Relaxed structures: P-62m Pd2Si(10-10) on P63/mmc PdTe(10-11)

4 cells of Pd2Si(10-10) on 3 of PdTe(10-11), with [1-21-6] along [1-10-1]; the film is strained by −3.3% and −3.3% in the plane and +4.5% along its normal. The learned potential PET-MAD placed the film on the substrate, for up to three pairs of terminations. DFT then relaxed up to 6 Å on each side of the interface, with the rest of the substrate held and the rest of the film rigid, and the same atoms of each slab alone.

The interface (96 Pd, 36 Si and 24 Te atoms), relaxed in r2SCAN+rVV10:
156
Lattice="-6.2551 -6.7549 0 6.2551 -6.7549 0 0 0 43.2" pbc="T T F"
Te -4.175 -4.866 7.562
Te -0.005 -4.866 7.562
Te 4.166 -4.866 7.562
Pd -0.002 -9.878 8.033
Pd -2.087 -3.123 8.033
Pd 2.083 -3.123 8.033
Te -2.089 -8.194 8.063
Te 2.081 -8.194 8.063
Te -0.004 -1.44 8.063
Pd -0.006 -12.447 9.302
Pd -2.091 -5.692 9.302
Pd 2.079 -5.692 9.302
Te 0.001 -10.041 10.726
Te -2.084 -3.287 10.726
Te 2.086 -3.287 10.726
Pd -2.086 -8.187 10.824
Pd 2.084 -8.187 10.824
Pd -0.001 -1.432 10.824
Te -4.172 -6.308 11.067
Te -0.002 -6.308 11.067
Te 4.168 -6.308 11.067
Pd -2.085 -10.616 12.393
Pd 2.085 -10.616 12.393
Pd 0 -3.862 12.393
Te 2.058 -8.126 13.68
Pd 4.15 -6.348 13.709
Te 0.008 -1.411 13.681
Te -2.084 -8.152 13.8
Pd -4.166 -6.352 13.902
Pd -0.018 -6.357 13.98
Te 0.053 -11.134 14.078
Te 1.988 -4.434 14.15
Te -2.061 -4.467 14.174
Pd 4.247 -8.71 15.523
Pd -0.013 -8.806 15.633
Pd 1.931 -2.157 15.656
Te 4.199 -6.026 16.305
Te -4.274 -6.339 16.645
Pd -2.095 -4.683 16.981
Te -0.071 -6.553 17.141
Pd -0.025 -11.349 17.322
Te 2.145 -9.575 17.298
Te -2.049 -9.587 17.48
Te -0.012 -3.141 17.547
Pd 2.183 -4.809 17.568
Pd -0.251 -0.624 17.603
Pd 3.399 -7.291 18.459
Pd -2.506 -7.031 18.522
Pd 1.135 -10.465 19.72
Pd 0.947 -7.063 19.677
Pd -5.058 -7.002 19.791
Pd 1.172 -3.625 19.845
Si 2.72 -5.42 19.903
Pd -1.152 -12.143 20.04
Si -3.432 -5.29 20
Si 2.729 -8.774 20.126
Si -3.475 -8.711 20.086
Pd -1.142 -8.835 20.166
Pd -1.104 -5.228 20.183
Pd -1.109 -2.025 20.182
Pd -2.813 -6.998 21.725
Pd 3.452 -7.03 21.698
Si 5.839 -7.015 21.747
Pd 3.396 -3.758 21.701
Si -0.458 -10.483 21.789
Si -0.458 -7.054 21.76
Pd -2.817 -3.665 21.797
Si -0.39 -3.666 21.902
Pd 1.248 -12.1 22.006
Pd 1.211 -8.732 21.997
Pd 1.235 -5.436 21.991
Pd 1.266 -1.944 22.046
Pd -1.329 -8.758 23.37
Pd -1.295 -5.38 23.429
Pd 4.947 -5.379 23.407
Pd -1.29 -1.945 23.417
Si -3.582 -8.729 23.924
Si 2.665 -8.733 23.884
Si -3.582 -5.361 23.898
Si 2.66 -5.429 23.886
Pd 0.751 -10.429 24.221
Pd 0.745 -7.079 24.235
Pd -5.477 -7.031 24.229
Pd 0.786 -3.688 24.207
Pd -2.279 -10.432 25.449
Pd -2.279 -7.054 25.449
Pd 3.976 -7.054 25.449
Pd -2.279 -3.677 25.449
Si -0.459 -12.123 25.78
Si -0.459 -8.745 25.78
Si -0.459 -5.368 25.78
Si -0.459 -1.99 25.78
Pd -4.387 -8.745 26.157
Pd 1.868 -8.745 26.157
Pd -4.387 -5.367 26.157
Pd 1.868 -5.367 26.157
Pd 0.247 -10.444 27.732
Si 2.668 -10.436 27.733
Pd -1.916 -8.751 27.735
Pd 4.339 -8.751 27.735
Si -3.587 -7.058 27.733
Pd 0.247 -7.066 27.732
Si 2.668 -7.058 27.733
Pd -1.916 -5.373 27.735
Pd 4.339 -5.373 27.735
Pd 0.247 -3.689 27.732
Si 2.668 -3.681 27.733
Pd 0.247 -0.312 27.732
Pd -4.387 -8.746 29.308
Pd 1.868 -8.746 29.308
Pd -4.387 -5.369 29.308
Pd 1.868 -5.369 29.308
Si -0.458 -12.122 29.688
Si -0.458 -8.745 29.688
Si -0.458 -5.367 29.688
Si -0.458 -1.99 29.688
Pd -2.279 -10.432 30.017
Pd -2.279 -7.055 30.017
Pd 3.976 -7.055 30.017
Pd -2.28 -3.678 30.017
Pd 0.798 -10.434 31.242
Pd -5.458 -7.056 31.242
Pd 0.798 -7.056 31.242
Pd 0.798 -3.679 31.242
Si -3.582 -8.743 31.589
Si 2.673 -8.743 31.589
Si -3.582 -5.365 31.589
Si 2.673 -5.366 31.589
Pd -1.284 -12.122 32.024
Pd -1.284 -8.744 32.024
Pd -1.284 -5.367 32.024
Pd -1.284 -1.99 32.024
Pd 1.207 -12.122 33.464
Pd 1.207 -8.745 33.464
Pd 1.207 -5.368 33.464
Pd 1.207 -1.99 33.464
Si -0.462 -10.433 33.645
Si -0.462 -7.055 33.645
Si 5.793 -7.055 33.645
Si -0.462 -3.678 33.645
Pd -2.848 -7.057 33.678
Pd 3.407 -7.057 33.678
Pd -2.848 -3.68 33.678
Pd 3.407 -3.68 33.678
Pd -1.164 -12.122 35.235
Pd -1.164 -8.744 35.235
Pd -1.164 -5.367 35.235
Pd -1.164 -1.989 35.235
Si -3.514 -8.746 35.422
Si 2.741 -8.746 35.422
Si -3.514 -5.369 35.422
Si 2.741 -5.369 35.422
Pd 1.117 -10.434 35.704
Pd -5.138 -7.056 35.704
Pd 1.117 -7.056 35.704
Pd 1.117 -3.679 35.704

The strained slab of P-62m Pd2Si(10-10) alone (72 Pd and 36 Si atoms), relaxed in r2SCAN+rVV10:
108
Lattice="-6.2551 -6.7549 0 6.2551 -6.7549 0 0 0 30.24" pbc="T T F"
Pd 1.173 -10.468 7.174
Pd -5.082 -7.09 7.174
Pd 1.173 -7.09 7.174
Pd 1.173 -3.713 7.174
Si -3.465 -8.779 7.39
Si 2.79 -8.779 7.39
Si -3.465 -5.401 7.39
Si 2.79 -5.401 7.39
Pd -1.119 -12.156 7.615
Pd -1.119 -8.779 7.615
Pd -1.119 -5.401 7.615
Pd -1.119 -2.024 7.615
Pd -2.807 -10.467 9.128
Pd -2.807 -7.09 9.128
Pd 3.448 -7.09 9.128
Pd -2.807 -3.713 9.128
Si -0.401 -10.468 9.196
Si -0.401 -7.09 9.196
Si 5.854 -7.09 9.196
Si -0.401 -3.713 9.196
Pd 1.27 -8.779 9.398
Pd -4.985 -5.401 9.398
Pd 1.27 -5.401 9.398
Pd 1.27 -2.024 9.398
Pd -1.276 -8.779 10.796
Pd -1.276 -5.401 10.796
Pd 4.979 -5.401 10.796
Pd -1.276 -2.024 10.796
Si -3.564 -8.779 11.28
Si 2.692 -8.779 11.28
Si -3.564 -5.402 11.28
Si 2.692 -5.402 11.28
Pd 0.788 -10.468 11.614
Pd -5.467 -7.09 11.614
Pd 0.788 -7.09 11.614
Pd 0.788 -3.713 11.614
Pd -2.257 -10.466 12.836
Pd -2.257 -7.089 12.836
Pd 3.998 -7.089 12.836
Pd -2.257 -3.712 12.836
Si -0.437 -12.158 13.168
Si -0.437 -8.78 13.168
Si -0.437 -5.403 13.168
Si -0.437 -2.025 13.168
Pd -4.365 -8.779 13.544
Pd 1.89 -8.779 13.544
Pd -4.365 -5.402 13.544
Pd 1.89 -5.402 13.544
Pd 0.269 -10.479 15.12
Si 2.69 -10.47 15.12
Pd -1.894 -8.786 15.122
Pd 4.361 -8.786 15.122
Si -3.565 -7.093 15.12
Pd 0.269 -7.101 15.12
Si 2.69 -7.093 15.12
Pd -1.894 -5.408 15.122
Pd 4.361 -5.408 15.122
Pd 0.269 -3.724 15.12
Si 2.69 -3.716 15.12
Pd 0.269 -0.346 15.12
Pd -4.365 -8.781 16.695
Pd 1.89 -8.781 16.695
Pd -4.365 -5.404 16.695
Pd 1.89 -5.404 16.695
Si -0.436 -12.157 17.075
Si -0.436 -8.779 17.075
Si -0.436 -5.402 17.075
Si -0.436 -2.024 17.075
Pd -2.258 -10.467 17.404
Pd -2.258 -7.09 17.404
Pd 3.998 -7.09 17.404
Pd -2.258 -3.713 17.404
Pd 0.819 -10.469 18.629
Pd -5.436 -7.091 18.629
Pd 0.82 -7.091 18.629
Pd 0.819 -3.714 18.629
Si -3.56 -8.778 18.977
Si 2.695 -8.778 18.977
Si -3.56 -5.4 18.977
Si 2.695 -5.4 18.977
Pd -1.262 -8.779 19.412
Pd -1.262 -5.402 19.412
Pd 4.993 -5.402 19.412
Pd -1.262 -2.024 19.412
Pd 1.229 -12.157 20.851
Pd 1.229 -8.78 20.851
Pd 1.229 -5.402 20.851
Pd 1.229 -2.025 20.851
Si -0.44 -10.468 21.033
Si -0.44 -7.09 21.033
Si 5.815 -7.09 21.033
Si -0.44 -3.713 21.033
Pd -2.826 -7.092 21.065
Pd 3.429 -7.092 21.065
Pd -2.826 -3.715 21.065
Pd 3.429 -3.715 21.065
Pd -1.142 -12.156 22.622
Pd -1.142 -8.779 22.622
Pd -1.142 -5.402 22.622
Pd -1.142 -2.024 22.622
Si -3.492 -8.781 22.809
Si 2.763 -8.781 22.809
Si -3.492 -5.403 22.809
Si 2.763 -5.403 22.809
Pd 1.139 -10.469 23.092
Pd -5.116 -7.091 23.092
Pd 1.139 -7.091 23.092
Pd 1.139 -3.714 23.092

The interface (96 Pd, 36 Si and 24 Te atoms), relaxed in r2SCAN+rVV10:
156
Lattice="-6.2551 -6.7549 0 6.2551 -6.7549 0 0 0 43.2" pbc="T T F"
Te -4.175 -4.866 7.609
Te -0.005 -4.866 7.609
Te 4.166 -4.866 7.609
Pd -0.002 -9.878 8.08
Te -2.089 -8.194 8.11
Te 2.081 -8.194 8.11
Pd -2.087 -3.123 8.08
Pd 2.083 -3.123 8.08
Te -0.004 -1.44 8.11
Pd -0.006 -12.447 9.35
Pd -2.091 -5.692 9.35
Pd 2.079 -5.692 9.35
Te 0.001 -10.041 10.773
Te -2.084 -3.287 10.773
Te 2.086 -3.287 10.773
Pd -2.086 -8.187 10.871
Pd 2.084 -8.187 10.871
Pd -0.001 -1.432 10.871
Te -4.172 -6.308 11.114
Te -0.002 -6.308 11.114
Te 4.168 -6.308 11.114
Pd -2.085 -10.616 12.44
Pd 2.085 -10.616 12.44
Pd 0 -3.862 12.44
Te -2.054 -8.078 13.711
Te -0.04 -1.4 13.727
Te 2.061 -8.164 13.839
Pd 4.14 -6.328 13.809
Pd -4.173 -6.342 13.889
Pd 0.013 -6.339 13.963
Te 0.024 -11.139 14.14
Te -2.025 -4.488 14.238
Te 2.003 -4.43 14.177
Pd -4.356 -8.801 15.576
Pd 4.249 -8.809 15.64
Pd -0.032 -8.745 15.597
Te 4.189 -6.156 16.454
Te -4.26 -6.29 16.609
Pd -1.96 -4.758 16.989
Pd -0.03 -11.241 17.114
Te -2.16 -9.548 17.168
Te 2.199 -9.754 17.577
Te 0.043 -6.67 17.561
Te 0.12 -3.141 17.558
Pd 2.196 -4.851 17.792
Pd -0.122 -0.534 17.803
Pd 3.21 -7.323 18.611
Pd -2.682 -7.145 18.555
Pd -1.139 -12.121 19.617
Pd -1.046 -9.111 19.614
Pd -1.014 -5.171 19.645
Pd -1.077 -2.195 19.779
Si 2.803 -5.448 20.073
Pd 1.166 -10.696 20.176
Si 2.822 -8.963 20.214
Si -3.318 -8.775 20.178
Pd -5.144 -7.134 20.246
Si -3.314 -5.487 20.151
Pd 1.24 -3.649 20.211
Pd 0.911 -7.179 20.322
Pd 4.077 -7.152 21.62
Pd -2.218 -10.569 21.667
Pd -2.023 -7.134 21.65
Pd -2.221 -3.8 21.715
Si -0.351 -12.237 21.85
Si -0.361 -8.959 21.908
Si -0.331 -5.382 21.929
Si -0.319 -2.06 21.992
Pd 1.95 -5.494 22.345
Pd -4.257 -8.788 22.39
Pd 1.922 -8.843 22.384
Pd -4.299 -5.532 22.378
Pd 0.353 -10.561 23.934
Pd -1.784 -8.863 23.907
Pd 0.346 -7.155 23.921
Si 2.774 -7.155 23.933
Pd -1.789 -5.462 23.928
Pd 4.467 -5.494 23.89
Si -3.485 -3.796 23.938
Pd 0.37 -3.773 23.891
Si 2.792 -3.797 23.924
Pd -1.807 -2.089 23.914
Pd 0.355 -0.416 23.95
Si -3.441 -7.157 23.957
Pd -4.293 -8.855 25.486
Pd 1.962 -8.855 25.486
Pd -4.293 -5.477 25.486
Pd 1.963 -5.477 25.486
Si -0.364 -12.23 25.865
Si -0.364 -8.853 25.865
Si -0.364 -5.476 25.865
Si -0.364 -2.098 25.865
Pd -2.185 -10.541 26.195
Pd -2.185 -7.164 26.195
Pd 4.07 -7.164 26.195
Pd -2.185 -3.786 26.195
Pd 0.943 -10.54 27.479
Pd -5.312 -7.163 27.479
Pd 0.943 -7.163 27.479
Pd 0.943 -3.785 27.479
Si -3.493 -8.854 27.811
Si 2.763 -8.854 27.811
Si -3.492 -5.476 27.811
Si 2.763 -5.477 27.811
Pd -1.165 -12.23 28.188
Pd -1.165 -8.853 28.188
Pd -1.165 -5.476 28.188
Pd -1.165 -2.098 28.188
Si -0.365 -10.544 29.763
Pd 1.306 -8.859 29.765
Pd -2.786 -7.175 29.763
Si -0.365 -7.167 29.763
Pd 3.469 -7.175 29.763
Pd -4.949 -5.482 29.765
Pd 1.306 -5.482 29.765
Pd -2.786 -3.798 29.763
Si -0.365 -3.789 29.763
Pd 3.469 -3.798 29.763
Pd 1.306 -2.104 29.765
Si -0.365 -0.412 29.763
Pd -1.16 -12.236 31.344
Pd -1.16 -8.859 31.344
Pd -1.16 -5.482 31.344
Pd -1.16 -2.104 31.344
Si -3.488 -8.857 31.694
Si 2.767 -8.857 31.694
Si -3.488 -5.48 31.694
Si 2.767 -5.48 31.694
Pd 0.96 -10.547 32.007
Pd -5.295 -7.17 32.007
Pd 0.96 -7.17 32.007
Pd 0.96 -3.793 32.007
Pd -2.211 -10.548 33.314
Pd -2.211 -7.171 33.314
Pd 4.044 -7.171 33.314
Pd -2.211 -3.793 33.314
Si -0.427 -12.236 33.68
Si -0.427 -8.859 33.68
Si -0.427 -5.481 33.68
Si -0.427 -2.104 33.68
Pd 1.935 -8.859 33.995
Pd -4.32 -5.481 33.995
Pd 1.935 -5.481 33.995
Pd 1.935 -2.104 33.995
Pd 0.205 -10.549 35.312
Pd 0.205 -7.171 35.312
Pd 0.205 -3.794 35.312
Pd 0.205 -0.416 35.312
Si 2.619 -10.548 35.573
Pd -2.003 -8.86 35.645
Pd 4.252 -8.86 35.645
Si -3.636 -7.171 35.573
Si 2.619 -7.171 35.573
Pd -2.003 -5.482 35.645
Pd 4.252 -5.482 35.645
Si 2.619 -3.793 35.573

The strained slab of P-62m Pd2Si(10-10) alone (72 Pd and 36 Si atoms), relaxed in r2SCAN+rVV10:
108
Lattice="-6.2551 -6.7549 0 6.2551 -6.7549 0 0 0 30.24" pbc="T T F"
Pd -1.289 -12.066 7.113
Pd -1.291 -9.053 7.112
Pd -1.291 -5.307 7.112
Pd -1.289 -2.294 7.113
Si -3.553 -8.661 7.613
Si 2.704 -8.652 7.614
Si -3.553 -5.699 7.613
Si 2.704 -5.708 7.614
Pd 1.082 -10.554 7.822
Pd -5.515 -7.18 7.822
Pd 0.731 -7.18 7.824
Pd 1.082 -3.806 7.822
Pd -2.458 -10.559 9.095
Pd -2.099 -7.18 9.132
Pd 4.162 -7.18 9.137
Pd -2.458 -3.801 9.095
Si -0.435 -12.07 9.292
Si -0.437 -9.041 9.29
Si -0.437 -5.319 9.29
Si -0.435 -2.29 9.292
Pd -4.395 -8.734 9.877
Pd 1.86 -8.731 9.877
Pd -4.395 -5.626 9.876
Pd 1.86 -5.629 9.877
Si 2.719 -10.557 11.338
Pd -1.812 -8.917 11.334
Pd -1.812 -5.442 11.334
Pd 4.444 -5.442 11.336
Si 2.719 -3.803 11.338
Pd -1.811 -2.163 11.336
Pd 0.347 -10.557 11.359
Si -3.448 -7.18 11.435
Si 2.809 -7.18 11.436
Pd 0.347 -3.803 11.359
Pd 0.266 -7.18 11.584
Pd 0.267 -0.425 11.581
Pd -4.295 -8.869 12.944
Pd 1.96 -8.869 12.944
Pd -4.295 -5.492 12.944
Pd 1.96 -5.492 12.944
Si -0.366 -12.245 13.324
Si -0.366 -8.867 13.324
Si -0.366 -5.49 13.324
Si -0.366 -2.113 13.324
Pd -2.187 -10.556 13.653
Pd -2.187 -7.178 13.653
Pd 4.068 -7.178 13.653
Pd -2.187 -3.801 13.653
Pd 0.941 -10.555 14.938
Pd -5.314 -7.177 14.938
Pd 0.941 -7.177 14.938
Pd 0.941 -3.8 14.938
Si -3.495 -8.868 15.269
Si 2.76 -8.868 15.269
Si -3.495 -5.491 15.269
Si 2.76 -5.491 15.269
Pd -1.167 -12.245 15.646
Pd -1.167 -8.867 15.646
Pd -1.167 -5.49 15.646
Pd -1.167 -2.113 15.646
Si -0.367 -10.559 17.222
Pd 1.303 -8.874 17.224
Pd -2.788 -7.189 17.221
Si -0.367 -7.181 17.222
Pd 3.467 -7.189 17.221
Pd -4.952 -5.496 17.224
Pd 1.303 -5.496 17.224
Pd -2.788 -3.812 17.221
Si -0.367 -3.804 17.222
Pd 3.467 -3.812 17.221
Pd 1.304 -2.119 17.224
Si -0.367 -0.426 17.222
Pd -1.162 -12.251 18.802
Pd -1.162 -8.873 18.802
Pd -1.162 -5.496 18.802
Pd -1.162 -2.119 18.802
Si -3.49 -8.872 19.153
Si 2.765 -8.872 19.153
Si -3.49 -5.494 19.153
Si 2.765 -5.494 19.153
Pd 0.958 -10.562 19.465
Pd -5.297 -7.184 19.465
Pd 0.958 -7.184 19.465
Pd 0.958 -3.807 19.465
Pd -2.213 -10.562 20.773
Pd -2.213 -7.185 20.773
Pd 4.042 -7.185 20.773
Pd -2.213 -3.808 20.773
Si -0.429 -12.251 21.138
Si -0.429 -8.873 21.138
Si -0.429 -5.496 21.138
Si -0.429 -2.118 21.138
Pd 1.933 -8.873 21.453
Pd -4.322 -5.496 21.453
Pd 1.933 -5.496 21.453
Pd 1.933 -2.118 21.453
Pd 0.203 -10.563 22.771
Pd 0.203 -7.186 22.771
Pd 0.203 -3.808 22.771
Pd 0.203 -0.431 22.771
Si 2.617 -10.562 23.031
Si -3.638 -7.185 23.031
Si 2.617 -7.185 23.031
Si 2.617 -3.808 23.031
Pd -2.006 -8.874 23.104
Pd 4.25 -8.874 23.104
Pd -2.006 -5.497 23.104
Pd 4.25 -5.497 23.104

The interface (96 Pd, 36 Si and 24 Te atoms), relaxed in r2SCAN+rVV10:
156
Lattice="-6.2551 -6.7549 0 6.2551 -6.7549 0 0 0 43.2" pbc="T T F"
Te -4.175 -4.866 7.5
Te -0.005 -4.866 7.5
Te 4.166 -4.866 7.5
Pd -0.002 -9.878 7.971
Te -2.089 -8.194 8.002
Te 2.081 -8.194 8.002
Pd -2.087 -3.123 7.971
Pd 2.083 -3.123 7.971
Te -0.004 -1.44 8.002
Pd -0.006 -12.447 9.241
Pd -2.091 -5.692 9.241
Pd 2.079 -5.692 9.241
Te 0.001 -10.041 10.664
Te -2.084 -3.287 10.664
Te 2.086 -3.287 10.664
Pd -2.086 -8.187 10.762
Pd 2.084 -8.187 10.762
Pd -0.001 -1.432 10.762
Te -4.172 -6.308 11.005
Te -0.002 -6.308 11.005
Te 4.168 -6.308 11.005
Pd -2.085 -10.616 12.332
Pd 2.085 -10.616 12.332
Pd 0 -3.862 12.332
Te -2.058 -8.121 13.637
Te -0.003 -1.406 13.634
Te 2.079 -8.114 13.668
Pd -4.152 -6.338 13.658
Pd 4.173 -6.34 13.838
Pd 0.019 -6.345 13.872
Te -0.046 -11.107 14.018
Te 2.062 -4.467 14.14
Te -1.987 -4.437 14.072
Pd -4.241 -8.685 15.489
Pd 0.017 -8.739 15.547
Pd -1.948 -2.136 15.55
Te -4.187 -5.982 16.252
Te 4.312 -6.335 16.583
Pd 2.14 -4.681 17.017
Pd 0.06 -11.252 17.238
Te -2.124 -9.565 17.242
Te 2.124 -9.493 17.239
Te 0.068 -6.516 17.18
Pd -2.126 -4.699 17.431
Te 0.076 -3.055 17.489
Pd 0.287 -0.521 17.64
Pd -3.298 -7.246 18.359
Pd 2.528 -7.087 18.479
Pd -1.082 -10.493 19.743
Pd -0.961 -6.992 19.744
Si -2.689 -5.307 19.722
Pd 5.083 -6.949 19.84
Si 3.407 -5.242 19.775
Pd -1.114 -3.538 19.812
Pd 1.154 -12.118 19.869
Si -2.637 -8.729 20.044
Si 3.465 -8.692 20.039
Pd 1.056 -5.188 20.046
Pd 1.119 -1.92 20.105
Pd 1.068 -8.784 20.224
Pd -3.425 -6.923 21.439
Pd 2.764 -6.902 21.463
Pd -3.428 -3.77 21.454
Pd 2.814 -3.655 21.49
Si 0.463 -10.55 21.747
Si -5.815 -6.929 21.727
Si 0.451 -6.98 21.778
Si 0.445 -3.576 21.808
Pd -1.303 -8.691 22.114
Pd -1.26 -5.331 22.107
Pd 4.888 -5.332 22.176
Pd -1.413 -1.909 22.178
Pd -4.413 -8.669 23.431
Pd 1.892 -8.707 23.437
Pd -4.456 -5.336 23.468
Pd 1.854 -5.302 23.501
Si -2.6 -6.98 23.746
Si -2.599 -10.355 23.784
Si 3.636 -6.993 23.768
Si -2.611 -3.682 23.763
Pd -0.273 -10.372 24.113
Pd -0.271 -7.019 24.126
Pd 5.97 -7.015 24.123
Pd -0.287 -3.619 24.125
Si 0.534 -12.069 25.709
Pd 2.205 -10.384 25.711
Pd -1.887 -8.7 25.709
Si 0.534 -8.691 25.709
Pd 4.368 -8.7 25.709
Pd -4.051 -7.006 25.711
Pd 2.205 -7.007 25.711
Pd -1.887 -5.322 25.709
Si 0.534 -5.314 25.709
Pd 4.368 -5.322 25.709
Pd 2.205 -3.629 25.711
Si 0.534 -1.937 25.709
Pd -0.266 -10.38 27.285
Pd -0.266 -7.002 27.285
Pd 5.989 -7.002 27.285
Pd -0.266 -3.625 27.285
Si -2.592 -10.378 27.664
Si -2.592 -7 27.664
Si 3.663 -7 27.664
Si -2.592 -3.623 27.664
Pd -4.414 -8.688 27.994
Pd 1.841 -8.688 27.994
Pd -4.414 -5.311 27.994
Pd 1.841 -5.311 27.994
Pd -1.286 -12.065 29.278
Pd -1.286 -8.688 29.278
Pd -1.286 -5.31 29.278
Pd -1.286 -1.933 29.278
Si 0.534 -10.379 29.61
Si -5.721 -7.001 29.61
Si 0.534 -7.001 29.61
Si 0.534 -3.624 29.61
Pd 2.862 -10.378 29.986
Pd -3.393 -7 29.986
Pd 2.862 -7 29.986
Pd 2.862 -3.623 29.986
Pd 1.22 -12.067 31.517
Si -2.591 -8.688 31.525
Pd 1.22 -8.689 31.517
Si 3.664 -8.688 31.525
Si -2.591 -5.311 31.525
Pd 1.22 -5.312 31.517
Si 3.664 -5.311 31.525
Pd 1.22 -1.935 31.517
Pd -0.922 -10.377 31.572
Pd -0.922 -7 31.572
Pd 5.333 -7 31.572
Pd -0.922 -3.622 31.572
Pd 2.829 -10.378 33.058
Pd -3.426 -7.001 33.058
Pd 2.829 -7.001 33.058
Pd 2.829 -3.623 33.058
Si 0.521 -10.372 33.545
Si -5.734 -6.994 33.545
Si 0.521 -6.994 33.545
Si 0.521 -3.617 33.545
Pd -1.33 -12.066 33.819
Pd -1.33 -8.689 33.819
Pd -1.33 -5.311 33.819
Pd -1.33 -1.934 33.819
Pd -4.257 -8.691 35.118
Pd 1.998 -8.692 35.118
Pd -4.257 -5.314 35.118
Pd 1.998 -5.314 35.118
Si -2.518 -10.378 35.34
Si -2.518 -7 35.34
Si 3.737 -7.001 35.34
Si -2.518 -3.623 35.34
Pd -0.199 -10.379 35.771
Pd -0.199 -7.002 35.771
Pd -0.199 -3.625 35.771
Pd -0.199 -0.247 35.771

The strained slab of P-62m Pd2Si(10-10) alone (72 Pd and 36 Si atoms), relaxed in r2SCAN+rVV10:
108
Lattice="-6.2551 -6.7549 0 6.2551 -6.7549 0 0 0 30.24" pbc="T T F"
Pd -1.147 -10.399 7.125
Pd -1.147 -7.021 7.125
Pd 5.108 -7.021 7.125
Pd -1.147 -3.644 7.125
Si -2.787 -8.71 7.187
Si 3.468 -8.71 7.187
Si -2.787 -5.332 7.187
Si 3.468 -5.332 7.187
Pd 1.067 -12.087 7.508
Pd 1.067 -8.71 7.508
Pd 1.067 -5.332 7.508
Pd 1.067 -1.955 7.508
Pd 2.787 -10.399 8.779
Pd -3.469 -7.021 8.779
Pd 2.787 -7.021 8.779
Pd 2.787 -3.644 8.779
Si 0.4 -10.399 9.108
Si -5.856 -7.021 9.108
Si 0.4 -7.021 9.108
Si 0.4 -3.644 9.108
Pd -1.385 -8.71 9.465
Pd -1.384 -5.332 9.465
Pd 4.871 -5.332 9.465
Pd -1.384 -1.955 9.465
Pd 1.811 -8.71 10.776
Pd -4.444 -5.332 10.776
Pd 1.811 -5.332 10.776
Pd 1.811 -1.955 10.776
Si -2.64 -10.398 11.079
Si -2.64 -7.021 11.079
Si 3.615 -7.021 11.079
Si -2.64 -3.643 11.079
Pd -0.312 -10.399 11.449
Pd -0.312 -7.021 11.449
Pd 5.943 -7.021 11.449
Pd -0.312 -3.644 11.449
Si 0.502 -12.084 13.03
Pd 2.173 -10.399 13.032
Pd -1.919 -8.715 13.029
Si 0.502 -8.707 13.03
Pd 4.336 -8.715 13.029
Pd -4.082 -7.022 13.032
Pd 2.173 -7.022 13.032
Pd -1.919 -5.337 13.029
Si 0.502 -5.329 13.03
Pd 4.336 -5.337 13.029
Pd 2.173 -3.644 13.032
Si 0.502 -1.952 13.03
Pd -0.298 -10.395 14.605
Pd -0.298 -7.017 14.605
Pd 5.957 -7.017 14.605
Pd -0.298 -3.64 14.605
Si -2.624 -10.393 14.985
Si -2.624 -7.015 14.985
Si 3.631 -7.016 14.985
Si -2.624 -3.638 14.985
Pd -4.446 -8.704 15.314
Pd 1.809 -8.704 15.314
Pd -4.446 -5.326 15.314
Pd 1.809 -5.326 15.314
Pd -1.318 -12.08 16.599
Pd -1.318 -8.703 16.599
Pd -1.318 -5.325 16.599
Pd -1.318 -1.948 16.599
Si 0.502 -10.394 16.93
Si -5.753 -7.016 16.93
Si 0.502 -7.016 16.93
Si 0.502 -3.639 16.93
Pd 2.83 -10.393 17.307
Pd -3.425 -7.015 17.307
Pd 2.83 -7.015 17.307
Pd 2.83 -3.638 17.307
Pd 1.188 -12.082 18.838
Si -2.623 -8.703 18.846
Pd 1.188 -8.705 18.838
Si 3.632 -8.703 18.846
Si -2.623 -5.326 18.846
Pd 1.188 -5.327 18.838
Si 3.632 -5.326 18.846
Pd 1.188 -1.95 18.838
Pd -0.954 -10.392 18.892
Pd -0.953 -7.015 18.892
Pd 5.302 -7.015 18.892
Pd -0.954 -3.637 18.892
Pd 2.797 -10.393 20.379
Pd -3.458 -7.016 20.379
Pd 2.797 -7.016 20.379
Pd 2.797 -3.639 20.379
Si 0.49 -10.387 20.866
Si -5.766 -7.01 20.866
Si 0.489 -7.01 20.866
Si 0.489 -3.632 20.866
Pd -1.362 -8.704 21.14
Pd -1.362 -5.327 21.14
Pd 4.894 -5.327 21.14
Pd -1.362 -1.949 21.14
Pd -4.289 -8.707 22.438
Pd 1.966 -8.707 22.438
Pd -4.289 -5.329 22.438
Pd 1.966 -5.329 22.438
Si -2.55 -10.393 22.661
Si -2.55 -7.016 22.661
Si 3.705 -7.016 22.661
Si -2.55 -3.638 22.661
Pd -0.231 -10.395 23.091
Pd -0.231 -7.017 23.091
Pd -0.231 -3.64 23.091
Pd -0.231 -0.262 23.091
